Relaxed structures: P21/c MoO2(10-1) on Fm-3m La(111)

4 cells of MoO2(10-1) on 9 of La(111), with [1-21] along [10-1]; the film is strained by +0.1% and −0.8% in the plane and +0.4% along its normal. The learned potential PET-MAD placed the film on the substrate, for up to three pairs of terminations. DFT then relaxed up to 6 Å on each side of the interface, with the rest of the substrate held and the rest of the film rigid, and the same atoms of each slab alone.

The interface (36 La, 40 Mo and 80 O atoms), relaxed in r2SCAN+rVV10:
156
Lattice="11.1469 0 0 -5.5734 9.6535 0 0 0 35.84" pbc="T T F"
La 1.861 3.208 6.753
La 5.577 3.208 6.753
La 9.293 3.208 6.753
La 0.003 6.426 6.753
La 3.719 6.426 6.753
La 7.435 6.426 6.753
La -1.854 9.643 6.753
La 1.861 9.643 6.753
La 5.577 9.643 6.753
La 1.864 1.062 9.548
La 5.58 1.062 9.548
La 9.296 1.062 9.548
La 0.006 4.279 9.548
La 3.722 4.279 9.548
La 7.438 4.279 9.548
La -1.851 7.497 9.548
La 1.864 7.497 9.548
La 5.58 7.497 9.548
La 0.123 2.204 12.347
La 5.767 5.337 12.446
La -3.396 8.741 12.383
La -1.632 5.366 12.529
La 0.614 8.838 12.54
La 4.056 2.257 12.56
La 2.278 5.544 12.605
La 7.548 2.457 12.799
La 4.32 8.991 14.536
La 3.4 0.045 15.086
La 1.478 2.982 15.227
La -0.28 6.532 15.174
La 7.116 6.608 15.53
La 5.18 3.08 15.963
La 1.292 9.633 16.195
O 9.488 0.518 16.525
La -1.538 3.75 16.662
La 3.146 6.021 16.682
O 5.284 7.571 16.748
O 7.347 2.416 16.845
O 0.954 4.98 16.791
O 4.602 0.704 17.015
O 3.156 3.321 17.011
O 0.456 7.711 17.086
O 7.593 5.199 17.222
La 0.61 0.155 17.666
Mo 3.803 8.569 17.961
Mo -1.286 8.373 18.104
Mo 8.441 1.223 18.227
Mo 2.929 1.499 18.177
Mo 1.461 3.434 18.159
Mo 5.805 5.795 18.215
Mo -0.141 6.253 18.321
Mo 7.04 3.677 18.472
O 4.001 6.686 18.948
O -0.289 4.306 19.017
O -2.889 9.244 19.095
O 6.855 1.907 19.302
O -1.654 6.862 19.335
O 1.247 1.926 19.364
O 2.612 9.248 19.387
O 2.578 4.399 19.523
O 5.482 4.399 19.501
O 6.758 6.888 19.515
O -0.162 9.207 19.494
O 9.592 1.925 19.628
O 1.314 6.856 19.617
O 4.119 2.105 19.693
O 8.239 4.495 19.783
O 5.492 9.308 19.851
Mo 2.902 6.012 20.611
Mo 5.668 1.155 20.662
Mo -1.268 3.595 20.67
Mo -4.031 8.449 20.658
Mo 1.313 8.659 20.74
Mo -0.079 1.418 20.83
Mo 4.073 3.838 20.776
Mo -2.896 6.272 20.778
O -1.219 5.402 21.648
O 2.982 7.805 21.647
O 1.579 0.571 21.698
O 5.716 2.953 21.704
O 7.179 0.652 21.842
O 0.243 3.11 21.834
O 4.398 5.523 21.821
O -2.549 7.926 21.838
O 4.403 0.625 22.003
O 8.623 3.062 22.03
O 1.647 5.473 22
O 5.849 7.885 22.039
O 0.126 7.886 22.143
O 9.888 0.675 22.2
O 2.902 3.071 22.154
O 7.077 5.484 22.156
Mo 2.826 1.197 23.055
Mo 7.006 3.61 23.055
Mo 0.039 6.024 23.055
Mo 4.22 8.437 23.055
Mo 8.311 1.516 23.219
Mo 1.344 3.929 23.219
Mo 5.524 6.343 23.219
Mo -1.443 8.756 23.219
O 1.275 2.064 24.125
O 5.455 4.478 24.125
O -1.512 6.891 24.125
O 2.668 9.304 24.125
O 6.736 2.078 24.286
O -0.231 4.491 24.286
O 3.949 6.905 24.286
O -3.018 9.318 24.286
O 3.956 2.019 24.451
O 8.136 4.432 24.451
O 1.169 6.846 24.451
O 5.349 9.259 24.451
O 9.58 2.145 24.618
O 2.613 4.558 24.618
O 6.793 6.972 24.618
O -0.174 9.385 24.618
Mo 0.088 1.277 25.487
Mo 4.268 3.69 25.487
Mo -2.698 6.103 25.487
Mo 1.482 8.517 25.487
Mo 5.463 1.521 25.611
Mo -1.504 3.934 25.611
Mo 2.676 6.348 25.611
Mo -4.291 8.761 25.611
O 7.122 0.641 26.595
O 0.156 3.054 26.595
O 4.336 5.468 26.595
O -2.631 7.881 26.595
O 1.575 0.769 26.717
O 5.755 3.182 26.717
O -1.212 5.595 26.717
O 2.968 8.009 26.717
O 10.001 0.744 26.972
O 3.034 3.157 26.972
O 7.214 5.571 26.972
O 0.248 7.984 26.972
O 4.367 0.757 27.139
O 8.547 3.171 27.139
O 1.58 5.584 27.139
O 5.76 7.998 27.139
Mo 8.304 1.309 27.886
Mo 1.337 3.723 27.886
Mo 5.517 6.136 27.886
Mo -1.45 8.549 27.886
Mo 2.677 1.515 28.03
Mo 6.857 3.928 28.03
Mo -0.11 6.341 28.03
Mo 4.07 8.755 28.03
O 7.122 2.304 29.025
O 0.155 4.718 29.025
O 4.335 7.131 29.025
O -2.631 9.544 29.025
O 8.936 0.258 29.352
O 1.969 2.671 29.352
O 6.149 5.085 29.352
O -0.818 7.498 29.352

The strained slab of P21/c MoO2(10-1) alone (40 Mo and 80 O atoms), relaxed in r2SCAN+rVV10:
120
Lattice="11.1469 0 0 -5.5734 9.6535 0 0 0 25.6" pbc="T T F"
O 3.847 2.33 6.606
O 8.027 4.743 6.606
O 1.06 7.157 6.606
O 5.24 9.57 6.606
O 6.029 0.511 7.046
O -0.938 2.924 7.046
O 3.243 5.337 7.046
O -3.724 7.751 7.046
Mo 10.263 1.206 7.838
Mo 3.296 3.619 7.838
Mo 7.476 6.033 7.838
Mo 0.509 8.446 7.838
Mo 4.662 1.394 8.059
Mo 8.843 3.807 8.059
Mo 1.876 6.221 8.059
Mo 6.056 8.634 8.059
O 8.589 1.963 8.773
O 1.622 4.377 8.773
O 5.802 6.79 8.773
O -1.164 9.203 8.773
O 2.955 1.983 8.975
O 7.135 4.397 8.975
O 0.168 6.81 8.975
O 4.348 9.223 8.975
O 0.181 1.918 9.264
O 4.361 4.332 9.264
O -2.606 6.745 9.264
O 1.574 9.158 9.264
O 5.822 2.083 9.374
O -1.145 4.496 9.374
O 3.036 6.91 9.374
O -3.931 9.323 9.374
Mo 7.474 1.188 10.318
Mo 0.508 3.602 10.318
Mo 4.688 6.015 10.318
Mo -2.279 8.429 10.318
Mo 1.708 1.459 10.436
Mo 5.888 3.873 10.436
Mo -1.079 6.286 10.436
Mo 3.101 8.699 10.436
O 3.37 0.587 11.304
O 7.55 3.001 11.304
O 0.583 5.414 11.304
O 4.763 7.827 11.304
O 8.994 0.717 11.483
O 2.027 3.131 11.483
O 6.207 5.544 11.483
O -0.76 7.957 11.483
O 6.23 0.665 11.68
O -0.737 3.079 11.68
O 3.443 5.492 11.68
O -3.524 7.905 11.68
O 0.533 0.681 11.844
O 4.713 3.095 11.844
O -2.253 5.508 11.844
O 1.927 7.922 11.844
Mo 4.622 1.217 12.717
Mo 8.802 3.63 12.717
Mo 1.835 6.044 12.717
Mo 6.015 8.457 12.717
Mo 10.107 1.536 12.88
Mo 3.14 3.95 12.88
Mo 7.32 6.363 12.88
Mo 0.353 8.776 12.88
O 3.071 2.084 13.787
O 7.251 4.498 13.787
O 0.284 6.911 13.787
O 4.464 9.325 13.787
O 8.532 2.098 13.948
O 1.565 4.512 13.948
O 5.745 6.925 13.948
O -1.222 9.338 13.948
O 5.752 2.039 14.113
O -1.215 4.453 14.113
O 2.965 6.866 14.113
O -4.002 9.279 14.113
O 0.229 2.165 14.279
O 4.409 4.579 14.279
O -2.558 6.992 14.279
O 1.622 9.405 14.279
Mo 1.884 1.297 15.148
Mo 6.064 3.71 15.148
Mo -0.903 6.124 15.148
Mo 3.278 8.537 15.148
Mo 7.259 1.541 15.272
Mo 0.292 3.954 15.272
Mo 4.472 6.368 15.272
Mo -2.495 8.781 15.272
O 8.918 0.661 16.257
O 1.951 3.075 16.257
O 6.131 5.488 16.257
O -0.835 7.901 16.257
O 3.371 0.789 16.379
O 7.551 3.202 16.379
O 0.584 5.616 16.379
O 4.764 8.029 16.379
O 0.65 0.764 16.633
O 4.83 3.178 16.633
O -2.137 5.591 16.633
O 2.044 8.005 16.633
O 6.163 0.778 16.8
O -0.804 3.191 16.8
O 3.376 5.604 16.8
O -3.591 8.018 16.8
Mo 10.1 1.33 17.547
Mo 3.133 3.743 17.547
Mo 7.313 6.156 17.547
Mo 0.346 8.57 17.547
Mo 4.473 1.535 17.692
Mo 8.653 3.948 17.692
Mo 1.686 6.362 17.692
Mo 5.866 8.775 17.692
O 8.918 2.325 18.687
O 1.951 4.738 18.687
O 6.131 7.152 18.687
O -0.836 9.565 18.687
O 10.732 0.278 19.013
O 3.765 2.692 19.013
O 7.945 5.105 19.013
O 0.978 7.518 19.013
